Relaxed structures from a DFT study of these cases:
- Ga on Ni's site in NiSi (Pnma)
- Ga on Si's site in NiSi (Pnma)

They can include metastable forms and reference structures, such as a clean host or a free molecule. Learned potentials proposed many of the starting structures, and made any amorphous part.

A periodic cell (GaNi95Si96), relaxed in r2SCAN:
192
Lattice="-10.2237 10.0283 0 10.2237 10.0283 0 0 -10.0283 -11.1466" pbc="T T T"
Si 0.904 -5.853 -10.678
Si -4.197 -2.507 -10.684
Si 0.915 -2.507 -10.694
Si -9.313 0.832 -10.683
Si -4.197 0.829 -10.684
Si 0.904 0.839 -10.678
Si 6.037 0.855 -10.673
Si -4.186 4.159 -10.673
Si 0.911 4.183 -10.683
Si 6.027 4.185 -10.684
Si 0.906 7.521 -10.689
Si 6.088 -2.507 -10.523
Ni -2.593 -4.178 -10.095
Ni 2.491 -4.176 -10.067
Ni -7.711 -0.837 -10.095
Ni -2.593 -0.836 -10.095
Ni 2.491 -0.838 -10.067
Ni 7.634 -0.815 -10.094
Ni -7.71 2.499 -10.091
Ni -2.59 2.496 -10.091
Ni 2.514 2.515 -10.091
Ni 7.633 2.518 -10.091
Ni -2.59 5.829 -10.094
Ni 2.512 5.851 -10.095
Ni -0.039 -7.524 -9.411
Ni -0.037 -4.176 -9.412
Ni -5.152 -0.838 -9.412
Ni -0.037 -0.838 -9.412
Ni 5.067 -0.814 -9.383
Ni -5.152 2.494 -9.412
Ni -0.039 2.51 -9.411
Ni 5.071 2.52 -9.412
Ni -5.157 5.829 -9.383
Ni -0.046 5.852 -9.417
Ni 5.072 5.852 -9.412
Ni -0.046 9.19 -9.417
Si -1.639 -5.846 -8.822
Si -1.638 -2.507 -8.828
Si 3.459 -2.507 -8.802
Si -6.757 0.83 -8.823
Si -1.639 0.832 -8.822
Si 3.465 0.849 -8.813
Si 8.583 0.845 -8.818
Si -6.759 4.165 -8.813
Si -1.641 4.169 -8.818
Si 3.467 4.184 -8.823
Si -1.646 7.521 -8.826
Si 3.468 7.521 -8.827
Si 1.633 -4.179 -7.876
Si -3.467 -0.836 -7.9
Si 1.633 -0.835 -7.876
Si -8.582 2.505 -7.896
Si -3.471 2.504 -7.896
Si 1.642 2.509 -7.896
Si 6.753 2.511 -7.896
Si -3.465 5.844 -7.885
Si 1.639 5.851 -7.899
Si 6.757 5.85 -7.9
Si -3.465 9.198 -7.885
Si 1.639 9.191 -7.899
Ni 0.039 -5.856 -7.305
Ni 0.038 -2.507 -7.305
Ni -5.072 0.836 -7.312
Ni 0.039 0.842 -7.305
Ni 5.15 0.841 -7.301
Ni -5.074 4.173 -7.301
Ni 0.04 4.18 -7.309
Ni 5.152 4.178 -7.312
Ni -5.072 7.521 -7.305
Ni 0.037 7.521 -7.307
Ni 5.149 7.521 -7.31
Ni 0.04 10.862 -7.309
Ni -2.509 -2.507 -6.633
Ni 2.595 -2.507 -6.615
Ni -2.515 0.835 -6.628
Ni 2.593 0.839 -6.622
Ni -7.63 4.175 -6.622
Ni -2.516 4.175 -6.625
Ni 2.593 4.175 -6.629
Ni 7.708 4.179 -6.628
Ni -2.516 7.521 -6.627
Ni 2.593 7.521 -6.628
Ni -2.516 10.867 -6.625
Ni 2.593 10.868 -6.629
Si -0.906 -4.181 -6.043
Si -0.906 -0.833 -6.043
Si 4.198 -0.834 -6.035
Si -6.026 2.506 -6.037
Si -0.917 2.509 -6.04
Si 4.198 2.508 -6.037
Si -6.025 5.848 -6.035
Si 4.199 5.845 -6.047
Si -0.914 5.85 -6.037
Si -0.914 9.192 -6.037
Si 4.199 9.198 -6.047
Si -0.917 12.533 -6.04
Si 0.914 -2.507 -5.107
Si -4.202 0.843 -5.119
Si 0.914 0.836 -5.107
Si -4.201 4.182 -5.11
Si 0.902 4.173 -5.119
Si 6.022 4.172 -5.119
Si -4.197 7.521 -5.109
Si 0.917 7.521 -5.115
Si 6.033 7.521 -5.135
Si -4.201 10.861 -5.11
Si 0.902 10.869 -5.119
Si 0.914 14.206 -5.107
Ni -2.591 -0.829 -4.537
Ni 2.517 -0.834 -4.519
Ni -2.596 2.519 -4.523
Ni 2.517 2.508 -4.519
Ni -7.707 5.849 -4.519
Ni 2.51 5.803 -4.539
Ni 7.632 5.843 -4.537
Ni -2.594 5.851 -4.522
Ni -2.594 9.192 -4.522
Ni 2.51 9.239 -4.539
Ni -2.596 12.524 -4.523
Ni 2.517 12.535 -4.519
Ni -0.039 -0.839 -3.84
Ni -5.15 2.509 -3.841
Ni -0.037 2.514 -3.843
Ni 5.073 2.505 -3.841
Ni -5.152 5.854 -3.84
Ni -0.035 5.855 -3.84
Ni 5.083 5.861 -3.841
Ni -5.152 9.189 -3.84
Ni -0.035 9.188 -3.84
Ni 5.083 9.182 -3.841
Ni -0.037 12.528 -3.843
Ni -0.039 15.882 -3.84
Si 3.345 7.521 -3.369
Si 3.47 0.834 -3.251
Si -1.613 0.863 -3.271
Si -6.754 4.18 -3.251
Si -1.642 7.521 -3.252
Si 8.574 7.521 -3.258
Si -1.613 14.179 -3.271
Si -1.639 4.187 -3.25
Si 3.478 4.168 -3.241
Si -6.757 7.521 -3.249
Si -1.639 10.856 -3.25
Si 3.478 10.875 -3.241
Si 6.849 5.732 -2.378
Si 6.849 9.311 -2.378
Si -3.472 2.524 -2.328
Si 1.639 2.499 -2.327
Si 1.647 5.841 -2.318
Si -3.47 5.852 -2.325
Si -8.582 9.191 -2.323
Si -3.47 9.19 -2.325
Si 1.647 9.201 -2.318
Si -3.472 12.518 -2.328
Si 1.639 12.543 -2.327
Si 1.642 15.88 -2.323
Ga 5.167 7.521 -1.778
Ni 0.043 0.833 -1.732
Ni -5.075 4.187 -1.734
Ni 0.041 4.185 -1.733
Ni 5.159 4.173 -1.731
Ni -5.074 7.521 -1.734
Ni 0.04 7.521 -1.734
Ni -5.075 10.855 -1.734
Ni 0.041 10.858 -1.733
Ni 5.159 10.87 -1.731
Ni 0.043 14.209 -1.732
Ni 0.031 17.55 -1.737
Ni -2.515 4.183 -1.053
Ni -7.631 7.521 -1.053
Ni -2.517 7.521 -1.055
Ni 2.627 7.521 -1.074
Ni 7.64 7.521 -1.086
Ni -7.629 10.862 -1.053
Ni -2.515 10.86 -1.053
Ni 2.594 14.209 -1.053
Ni 2.582 4.158 -1.048
Ni 2.582 10.885 -1.048
Ni 7.721 10.905 -1.043
Ni -2.503 14.166 -1.043
Si -0.901 2.516 -0.46
Si -6.028 5.854 -0.462
Si -0.914 5.853 -0.464
Si -6.028 9.188 -0.462
Si -0.914 9.189 -0.464
Si 9.301 9.188 -0.471
Si -6.025 12.525 -0.461
Si -0.901 12.527 -0.46
Si 4.199 12.545 -0.461
Si -0.923 15.882 -0.471
Si 4.164 5.736 -0.368
Si 4.164 9.306 -0.368

A periodic cell (GaNi96Si95), relaxed in r2SCAN:
192
Lattice="-10.2237 10.0283 0 10.2237 10.0283 0 0 -10.0283 -11.1466" pbc="T T T"
Si 0.912 -5.851 -10.681
Si -4.198 -2.507 -10.679
Si 0.918 -2.507 -10.684
Si 6.026 -2.507 -10.691
Si -9.311 0.835 -10.68
Si -4.196 0.837 -10.683
Si 0.912 0.837 -10.681
Si 6.024 0.839 -10.682
Si -4.2 4.175 -10.682
Si 0.913 4.179 -10.68
Si 6.028 4.177 -10.683
Si 0.911 7.521 -10.69
Ni -2.595 -4.178 -10.095
Ni 2.519 -4.179 -10.096
Ni -7.71 -0.836 -10.096
Ni -2.595 -0.836 -10.095
Ni 2.519 -0.835 -10.096
Ni 7.627 -0.836 -10.095
Ni -7.709 2.506 -10.091
Ni -2.595 2.506 -10.092
Ni 2.514 2.508 -10.091
Ni 7.629 2.508 -10.092
Ni 2.514 5.85 -10.096
Ni -2.597 5.85 -10.095
Ni -0.04 -7.521 -9.412
Ni -0.037 -4.179 -9.416
Ni -5.152 -0.831 -9.419
Ni -0.037 -0.835 -9.416
Ni 5.074 -0.837 -9.416
Ni -5.151 2.505 -9.41
Ni -0.04 2.507 -9.412
Ni 5.072 2.51 -9.41
Ni 5.072 5.845 -9.419
Ni -5.15 5.851 -9.416
Ni -0.041 5.853 -9.415
Ni -0.041 9.19 -9.415
Si -1.644 -5.847 -8.823
Si -1.633 -2.507 -8.833
Si 3.473 -2.507 -8.828
Si -6.756 0.834 -8.823
Si -1.644 0.832 -8.823
Si 3.472 0.836 -8.825
Si 8.582 0.835 -8.825
Si -6.751 4.178 -8.825
Si -1.642 4.179 -8.825
Si 3.468 4.18 -8.823
Si -1.644 7.521 -8.824
Si 3.463 7.521 -8.833
Si 1.645 -4.179 -7.899
Si -3.478 -0.849 -7.89
Si 1.645 -0.835 -7.899
Si -8.582 2.506 -7.896
Si -3.469 2.504 -7.896
Si 1.641 2.508 -7.896
Si 6.754 2.51 -7.896
Si -3.471 5.85 -7.898
Si 1.64 5.851 -7.897
Si 6.746 5.863 -7.89
Si -3.471 9.193 -7.898
Si 1.64 9.192 -7.897
Ni 0.042 -5.851 -7.31
Ni 0.053 -2.507 -7.31
Ni -5.073 0.836 -7.311
Ni 0.042 0.837 -7.31
Ni 5.152 0.837 -7.307
Ni -5.072 4.178 -7.307
Ni 0.038 4.18 -7.307
Ni 5.15 4.178 -7.311
Ni -5.073 7.521 -7.306
Ni 0.039 7.521 -7.306
Ni 5.128 7.521 -7.339
Ni 0.038 10.862 -7.307
Ni -2.471 -2.507 -6.666
Ni 2.598 -2.507 -6.629
Ni -2.514 0.832 -6.631
Ni 2.597 0.836 -6.629
Ni -7.627 4.178 -6.629
Ni -2.518 4.177 -6.628
Ni 2.594 4.18 -6.628
Ni 7.709 4.182 -6.631
Ni -2.518 7.521 -6.627
Ni 2.596 7.521 -6.628
Ni -2.518 10.865 -6.628
Ni 2.594 10.862 -6.628
Si -0.907 -4.179 -6.041
Si -0.907 -0.835 -6.041
Si 4.199 -0.835 -6.038
Si -6.026 2.505 -6.038
Si -0.914 2.507 -6.039
Si 4.197 2.509 -6.038
Si -6.025 5.849 -6.038
Si 4.197 5.848 -6.032
Si -0.916 5.85 -6.037
Si -0.916 9.192 -6.037
Si 4.197 9.195 -6.032
Si -0.914 12.536 -6.039
Si 0.921 -2.507 -5.109
Si -4.197 0.828 -5.118
Si 0.914 0.836 -5.113
Si -4.197 4.174 -5.109
Si 0.915 4.179 -5.112
Si 6.026 4.186 -5.118
Si -4.197 7.521 -5.109
Si 0.917 7.521 -5.109
Ga 6.047 7.521 -5.052
Si -4.197 10.868 -5.109
Si 0.915 10.864 -5.112
Si 0.914 14.207 -5.113
Ni -2.559 -0.78 -4.506
Ni 2.519 -0.834 -4.52
Ni -2.594 2.506 -4.521
Ni 2.515 2.501 -4.522
Ni -7.704 5.848 -4.52
Ni -2.595 5.848 -4.52
Ni 2.51 5.845 -4.517
Ni 7.665 5.794 -4.506
Ni -2.595 9.194 -4.52
Ni 2.51 9.198 -4.517
Ni -2.594 12.537 -4.521
Ni 2.515 12.542 -4.522
Ni -0.03 -0.835 -3.842
Ni -5.15 2.5 -3.842
Ni -0.037 2.509 -3.841
Ni 5.074 2.514 -3.842
Ni -5.15 5.848 -3.841
Ni -0.039 5.85 -3.84
Ni 5.03 5.769 -3.801
Ni -5.15 9.194 -3.841
Ni -0.039 9.193 -3.84
Ni 5.03 9.273 -3.801
Ni -0.037 12.533 -3.841
Ni -0.03 15.877 -3.842
Si -1.641 4.178 -3.251
Si -6.751 7.521 -3.251
Si -1.641 7.521 -3.251
Si 3.485 7.521 -3.265
Si 8.574 7.521 -3.277
Si -1.641 10.865 -3.251
Si 3.473 0.837 -3.249
Si -1.63 0.851 -3.236
Si -6.751 4.177 -3.249
Si 3.45 4.16 -3.236
Si 3.45 10.883 -3.236
Si -1.63 14.192 -3.236
Si -3.468 2.506 -2.322
Si 1.639 2.504 -2.32
Si -3.471 5.849 -2.323
Si 6.746 5.84 -2.337
Si 1.641 5.852 -2.321
Si -8.582 9.19 -2.322
Si -3.471 9.193 -2.323
Si 1.641 9.19 -2.321
Si 6.746 9.203 -2.337
Si -3.468 12.536 -2.322
Si 1.639 12.539 -2.32
Si 1.642 15.881 -2.322
Ni 0.044 0.836 -1.728
Ni -5.072 4.176 -1.734
Ni 0.038 4.178 -1.732
Ni 5.147 4.161 -1.721
Ni -5.071 7.521 -1.733
Ni 0.038 7.521 -1.733
Ni 5.151 7.521 -1.741
Ni -5.072 10.867 -1.734
Ni 0.038 10.864 -1.732
Ni 5.147 10.881 -1.721
Ni 0.044 14.206 -1.728
Ni 0.03 17.55 -1.741
Ni -2.517 4.179 -1.054
Ni -7.628 7.521 -1.054
Ni -2.519 7.521 -1.054
Ni 2.597 7.521 -1.057
Ni 7.7 7.521 -1.068
Ni -7.63 10.86 -1.052
Ni -2.517 10.863 -1.054
Ni 2.594 14.21 -1.052
Ni 2.591 4.176 -1.049
Ni 2.591 10.866 -1.049
Ni 7.708 10.864 -1.048
Ni -2.516 14.207 -1.048
Si -0.915 2.508 -0.461
Si -6.025 5.849 -0.464
Si 4.198 5.848 -0.47
Si -0.914 5.85 -0.464
Si -6.025 9.194 -0.464
Si -0.914 9.192 -0.464
Si 4.198 9.195 -0.47
Si 9.305 9.189 -0.468
Si -6.03 12.529 -0.456
Si -0.915 12.535 -0.461
Si 4.194 12.542 -0.456
Si -0.919 15.882 -0.468
